Relaxed structures from a DFT study of SiHCl3 adsorbed on Ru(0001), with a quarter layer of O in hcp hollows (2×2)

They can include metastable forms and reference structures, such as a clean host or a free molecule. Learned potentials proposed many of the starting structures, and made any amorphous part.

A slab (Cl3HO4Ru64Si), relaxed in r2SCAN+rVV10 with the first 32 atoms held:
73
Lattice="10.788 0 0 -5.394 9.3427 0 0 0 28" pbc="T T F"
Ru 0 1.557 5
Ru 2.697 1.557 5
Ru 5.394 1.557 5
Ru 8.091 1.557 5
Ru -1.349 3.893 5
Ru 1.349 3.893 5
Ru 4.045 3.893 5
Ru 6.743 3.893 5
Ru -2.697 6.229 5
Ru 0 6.229 5
Ru 2.697 6.229 5
Ru 5.394 6.229 5
Ru -4.045 8.564 5
Ru -1.349 8.564 5
Ru 1.349 8.564 5
Ru 4.045 8.564 5
Ru 1.349 0.779 7.126
Ru 4.045 0.779 7.126
Ru 6.743 0.779 7.126
Ru 9.44 0.779 7.126
Ru 0 3.114 7.126
Ru 2.697 3.114 7.126
Ru 5.394 3.114 7.126
Ru 8.091 3.114 7.126
Ru -1.349 5.45 7.126
Ru 1.349 5.45 7.126
Ru 4.045 5.45 7.126
Ru 6.743 5.45 7.126
Ru -2.697 7.786 7.126
Ru 0 7.786 7.126
Ru 2.697 7.786 7.126
Ru 5.394 7.786 7.126
Ru 8.076 1.54 9.248
Ru 0.013 1.558 9.213
Ru 5.398 1.552 9.214
Ru -2.689 6.226 9.219
Ru 2.702 6.224 9.213
Ru 4.026 8.556 9.245
Ru 2.705 1.533 9.262
Ru -1.328 3.903 9.263
Ru 1.333 3.908 9.259
Ru 4.07 3.904 9.284
Ru 6.731 3.903 9.286
Ru 0.006 6.198 9.28
Ru 5.399 6.209 9.289
Ru -4.023 8.569 9.262
Ru -1.371 8.579 9.275
Ru 1.37 8.572 9.274
Ru 9.389 0.747 11.245
Ru 6.819 0.72 11.348
Ru 1.418 0.754 11.339
Ru 2.686 3.106 11.269
Ru 8.127 3.094 11.318
Ru 0.014 3.176 11.332
Ru -0.002 7.785 11.277
Ru 5.396 7.826 11.317
Ru 2.685 7.87 11.345
Ru 3.961 0.738 11.36
Ru 5.389 3.202 11.364
Ru -1.254 5.407 11.36
Ru 1.272 5.4 11.359
Ru 4.127 5.395 11.369
Ru 6.667 5.405 11.365
Ru -2.688 7.881 11.357
O 5.399 1.535 12.472
O -2.676 6.235 12.466
O 2.689 6.232 12.473
O -0.083 1.506 12.767
Cl 8.457 2.968 13.763
Cl 5.448 8.168 13.757
Si 9.843 1.019 14.087
H 8.587 0.286 14.252
Cl -0.029 1.538 15.812

A slab (Cl3HO4Ru64Si), relaxed in r2SCAN+rVV10 with the first 32 atoms held:
73
Lattice="10.788 0 0 -5.394 9.3427 0 0 0 28" pbc="T T F"
Ru 0 1.557 5
Ru 2.697 1.557 5
Ru 5.394 1.557 5
Ru 8.091 1.557 5
Ru -1.349 3.893 5
Ru 1.349 3.893 5
Ru 4.045 3.893 5
Ru 6.743 3.893 5
Ru -2.697 6.229 5
Ru 0 6.229 5
Ru 2.697 6.229 5
Ru 5.394 6.229 5
Ru -4.045 8.564 5
Ru -1.349 8.564 5
Ru 1.349 8.564 5
Ru 4.045 8.564 5
Ru 1.349 0.779 7.126
Ru 4.045 0.779 7.126
Ru 6.743 0.779 7.126
Ru 9.44 0.779 7.126
Ru 0 3.114 7.126
Ru 2.697 3.114 7.126
Ru 5.394 3.114 7.126
Ru 8.091 3.114 7.126
Ru -1.349 5.45 7.126
Ru 1.349 5.45 7.126
Ru 4.045 5.45 7.126
Ru 6.743 5.45 7.126
Ru -2.697 7.786 7.126
Ru 0 7.786 7.126
Ru 2.697 7.786 7.126
Ru 5.394 7.786 7.126
Ru 0.012 1.56 9.211
Ru 5.395 1.567 9.224
Ru -2.698 6.219 9.226
Ru 2.71 6.215 9.239
Ru 2.698 1.52 9.257
Ru 8.097 1.533 9.257
Ru -1.318 3.905 9.267
Ru 1.327 3.906 9.261
Ru 4.066 3.91 9.272
Ru 6.719 3.907 9.256
Ru 0.003 6.203 9.266
Ru 5.391 6.204 9.271
Ru -4.021 8.576 9.267
Ru -1.371 8.578 9.262
Ru 1.372 8.579 9.255
Ru 4.027 8.579 9.256
Ru 6.836 0.733 11.344
Ru 9.361 0.74 11.345
Ru 8.097 3.114 11.254
Ru 5.418 3.176 11.348
Ru 6.697 5.409 11.331
Ru -0.005 7.79 11.256
Ru 5.401 7.795 11.259
Ru 2.693 7.909 11.328
Ru 1.397 0.703 11.379
Ru 3.995 0.705 11.374
Ru 2.697 3.135 11.384
Ru -0.008 3.194 11.358
Ru -1.266 5.398 11.356
Ru 1.249 5.415 11.359
Ru 4.144 5.415 11.445
Ru -2.698 7.862 11.354
H 2.675 1.698 12.361
O 2.633 6.332 12.448
O -0.04 1.541 12.504
O 5.449 1.526 12.492
O -2.686 6.225 12.497
Si 2.867 3.559 13.696
Cl 4.583 4.848 14.02
Cl 1.311 4.544 14.646
Cl 3.295 2.014 14.993

A slab (Cl3HO4Ru64Si), relaxed in r2SCAN+rVV10 with the first 32 atoms held:
73
Lattice="10.788 0 0 -5.394 9.3427 0 0 0 28" pbc="T T F"
Ru 0 1.557 5
Ru 2.697 1.557 5
Ru 5.394 1.557 5
Ru 8.091 1.557 5
Ru -1.349 3.893 5
Ru 1.349 3.893 5
Ru 4.045 3.893 5
Ru 6.743 3.893 5
Ru -2.697 6.229 5
Ru 0 6.229 5
Ru 2.697 6.229 5
Ru 5.394 6.229 5
Ru -4.045 8.564 5
Ru -1.349 8.564 5
Ru 1.349 8.564 5
Ru 4.045 8.564 5
Ru 1.349 0.779 7.126
Ru 4.045 0.779 7.126
Ru 6.743 0.779 7.126
Ru 9.44 0.779 7.126
Ru 0 3.114 7.126
Ru 2.697 3.114 7.126
Ru 5.394 3.114 7.126
Ru 8.091 3.114 7.126
Ru -1.349 5.45 7.126
Ru 1.349 5.45 7.126
Ru 4.045 5.45 7.126
Ru 6.743 5.45 7.126
Ru -2.697 7.786 7.126
Ru 0 7.786 7.126
Ru 2.697 7.786 7.126
Ru 5.394 7.786 7.126
Ru 2.708 1.543 9.248
Ru 5.39 1.548 9.22
Ru 0.002 1.561 9.247
Ru 1.345 3.913 9.241
Ru -2.683 6.229 9.23
Ru 2.694 6.223 9.217
Ru -4.024 8.56 9.236
Ru 4.024 8.553 9.229
Ru 8.091 1.539 9.259
Ru -1.335 3.897 9.252
Ru 4.066 3.897 9.287
Ru 6.725 3.899 9.273
Ru 0.008 6.202 9.259
Ru 5.394 6.21 9.284
Ru -1.37 8.567 9.264
Ru 1.387 8.574 9.273
Ru 1.377 0.749 11.292
Ru 4.01 0.756 11.325
Ru 2.674 3.1 11.268
Ru 8.088 3.116 11.303
Ru 0.038 3.154 11.309
Ru -1.242 5.399 11.331
Ru 1.293 5.443 11.34
Ru 6.66 5.402 11.346
Ru -0.01 7.785 11.262
Ru 5.41 7.834 11.286
Ru 6.772 0.722 11.351
Ru 9.422 0.794 11.377
Ru 5.38 3.211 11.364
Ru 4.124 5.402 11.368
Ru 2.678 7.847 11.357
Ru -2.691 7.87 11.398
H 8.217 0.01 12.479
O 5.375 1.578 12.506
O -2.654 6.149 12.451
O 2.719 6.2 12.507
O 0.186 2.991 13.341
Cl -4.114 8.621 13.269
Si -1.011 1.913 13.451
Cl 8.001 3.151 13.776
Cl 9.843 0.876 15.217

A slab (Cl3HO4Ru64Si), relaxed in r2SCAN+rVV10 with the first 32 atoms held:
73
Lattice="10.788 0 0 -5.394 9.3427 0 0 0 28" pbc="T T F"
Ru 0 1.557 5
Ru 2.697 1.557 5
Ru 5.394 1.557 5
Ru 8.091 1.557 5
Ru -1.349 3.893 5
Ru 1.349 3.893 5
Ru 4.045 3.893 5
Ru 6.743 3.893 5
Ru -2.697 6.229 5
Ru 0 6.229 5
Ru 2.697 6.229 5
Ru 5.394 6.229 5
Ru -4.045 8.564 5
Ru -1.349 8.564 5
Ru 1.349 8.564 5
Ru 4.045 8.564 5
Ru 1.349 0.779 7.126
Ru 4.045 0.779 7.126
Ru 6.743 0.779 7.126
Ru 9.44 0.779 7.126
Ru 0 3.114 7.126
Ru 2.697 3.114 7.126
Ru 5.394 3.114 7.126
Ru 8.091 3.114 7.126
Ru -1.349 5.45 7.126
Ru 1.349 5.45 7.126
Ru 4.045 5.45 7.126
Ru 6.743 5.45 7.126
Ru -2.697 7.786 7.126
Ru 0 7.786 7.126
Ru 2.697 7.786 7.126
Ru 5.394 7.786 7.126
Ru 5.399 1.548 9.216
Ru 0.007 1.553 9.222
Ru -2.688 6.227 9.216
Ru 2.7 6.225 9.208
Ru 2.71 1.534 9.251
Ru 8.086 1.535 9.257
Ru -1.331 3.899 9.26
Ru 1.332 3.907 9.26
Ru 4.064 3.902 9.28
Ru 6.731 3.9 9.274
Ru 0.004 6.2 9.283
Ru 5.396 6.207 9.284
Ru -4.021 8.567 9.254
Ru -1.371 8.578 9.271
Ru 1.373 8.573 9.283
Ru 4.022 8.565 9.26
Ru 9.403 0.749 11.302
Ru 1.401 0.762 11.316
Ru 2.68 3.101 11.265
Ru 8.112 3.104 11.293
Ru 0.019 3.15 11.321
Ru -0.005 7.786 11.28
Ru 5.396 7.806 11.302
Ru -2.689 7.884 11.348
Ru 3.957 0.733 11.354
Ru 6.827 0.717 11.359
Ru 5.381 3.202 11.359
Ru -1.252 5.404 11.361
Ru 1.276 5.407 11.358
Ru 4.122 5.391 11.364
Ru 6.662 5.403 11.357
Ru 2.683 7.864 11.353
O 5.388 1.53 12.463
O -2.681 6.25 12.454
O 2.694 6.228 12.485
O -0.001 1.364 12.878
Cl 8.141 3.162 13.609
Cl 5.411 7.886 13.882
Si 0.058 0.612 14.308
H 9.708 0.878 15.188
Cl 1.817 1.004 15.232

A slab (Cl3HO4Ru64Si), relaxed in rev-vdW-DF2 with the first 32 atoms held:
73
Lattice="10.8452 0 0 -5.4226 9.3922 0 0 0 28.1484" pbc="T T F"
Ru 0 1.565 5.027
Ru 2.711 1.565 5.027
Ru 5.423 1.565 5.027
Ru 8.134 1.565 5.027
Ru -1.356 3.914 5.027
Ru 1.356 3.914 5.027
Ru 4.066 3.914 5.027
Ru 6.779 3.914 5.027
Ru -2.711 6.262 5.027
Ru 0 6.262 5.027
Ru 2.711 6.262 5.027
Ru 5.423 6.262 5.027
Ru -4.066 8.609 5.027
Ru -1.356 8.609 5.027
Ru 1.356 8.609 5.027
Ru 4.066 8.609 5.027
Ru 1.356 0.783 7.164
Ru 4.066 0.783 7.164
Ru 6.779 0.783 7.164
Ru 9.49 0.783 7.164
Ru 0 3.131 7.164
Ru 2.711 3.131 7.164
Ru 5.423 3.131 7.164
Ru 8.134 3.131 7.164
Ru -1.356 5.479 7.164
Ru 1.356 5.479 7.164
Ru 4.066 5.479 7.164
Ru 6.779 5.479 7.164
Ru -2.711 7.827 7.164
Ru 0 7.827 7.164
Ru 2.711 7.827 7.164
Ru 5.423 7.827 7.164
Ru 8.132 1.549 9.307
Ru 0.002 1.57 9.296
Ru 2.72 1.552 9.296
Ru 5.419 1.556 9.268
Ru -1.343 3.917 9.301
Ru 1.353 3.933 9.291
Ru 4.085 3.917 9.334
Ru 6.763 3.919 9.321
Ru 0.006 6.236 9.306
Ru 5.422 6.244 9.332
Ru -2.699 6.262 9.279
Ru 2.709 6.256 9.265
Ru -4.048 8.606 9.283
Ru -1.375 8.611 9.311
Ru 1.391 8.619 9.319
Ru 4.046 8.598 9.278
Ru 2.69 3.115 11.33
Ru -0.011 7.826 11.325
Ru 5.437 7.872 11.348
Ru 6.804 0.726 11.411
Ru 1.384 0.756 11.354
Ru 4.033 0.76 11.387
Ru 9.475 0.799 11.43
Ru 8.132 3.131 11.366
Ru 0.037 3.168 11.373
Ru 5.408 3.223 11.422
Ru -1.25 5.43 11.391
Ru 4.143 5.431 11.428
Ru 6.697 5.431 11.406
Ru 1.3 5.474 11.401
Ru 2.691 7.882 11.415
Ru -2.704 7.91 11.456
H 8.25 0.012 12.534
O -2.671 6.181 12.52
O 5.402 1.589 12.576
O 2.734 6.23 12.576
Cl -4.153 8.663 13.326
O 0.181 2.997 13.41
Si -1.017 1.899 13.523
Cl 8.036 3.156 13.837
Cl 9.89 0.87 15.312

A slab (Cl3HO4Ru64Si), relaxed in vdW-DF2 with the first 32 atoms held:
73
Lattice="11.1785 0 0 -5.5893 9.6809 0 0 0 29.0136" pbc="T T F"
Ru 0 1.613 5.181
Ru 2.795 1.613 5.181
Ru 5.589 1.613 5.181
Ru 8.384 1.613 5.181
Ru -1.398 4.034 5.181
Ru 1.398 4.034 5.181
Ru 4.191 4.034 5.181
Ru 6.987 4.034 5.181
Ru -2.795 6.455 5.181
Ru 0 6.455 5.181
Ru 2.795 6.455 5.181
Ru 5.589 6.455 5.181
Ru -4.191 8.874 5.181
Ru -1.398 8.874 5.181
Ru 1.398 8.874 5.181
Ru 4.191 8.874 5.181
Ru 1.398 0.807 7.384
Ru 4.191 0.807 7.384
Ru 6.987 0.807 7.384
Ru 9.782 0.807 7.384
Ru 0 3.227 7.384
Ru 2.795 3.227 7.384
Ru 5.589 3.227 7.384
Ru 8.384 3.227 7.384
Ru -1.398 5.647 7.384
Ru 1.398 5.647 7.384
Ru 4.191 5.647 7.384
Ru 6.987 5.647 7.384
Ru -2.795 8.068 7.384
Ru 0 8.068 7.384
Ru 2.795 8.068 7.384
Ru 5.589 8.068 7.384
Ru 5.584 1.603 9.546
Ru 2.791 6.45 9.541
Ru -0.001 1.618 9.59
Ru 2.804 1.599 9.58
Ru 8.385 1.593 9.598
Ru -1.38 4.036 9.588
Ru 4.213 4.039 9.621
Ru 6.966 4.045 9.609
Ru 1.391 4.055 9.576
Ru 0.006 6.422 9.596
Ru 5.586 6.436 9.623
Ru -2.781 6.455 9.556
Ru -4.172 8.869 9.568
Ru -1.422 8.878 9.597
Ru 1.441 8.885 9.61
Ru 4.166 8.866 9.566
Ru 1.436 0.774 11.693
Ru 4.137 0.775 11.734
Ru 2.77 3.208 11.667
Ru 8.375 3.232 11.701
Ru 0.039 3.268 11.728
Ru -1.27 5.583 11.744
Ru -0.014 8.066 11.663
Ru 5.603 8.121 11.689
Ru 7.02 0.743 11.759
Ru 9.754 0.832 11.817
Ru 5.57 3.339 11.773
Ru 1.329 5.635 11.754
Ru 4.278 5.593 11.78
Ru 6.89 5.595 11.756
Ru 2.776 8.139 11.772
Ru -2.784 8.168 11.803
O -2.746 6.371 12.844
O 5.56 1.635 12.905
O 2.816 6.423 12.917
H 2.907 9.677 12.888
O 0.146 3.035 13.815
Cl -4.291 8.911 13.787
Si -1.056 1.944 13.979
Cl 8.299 3.225 14.295
Cl 10.198 0.915 15.792
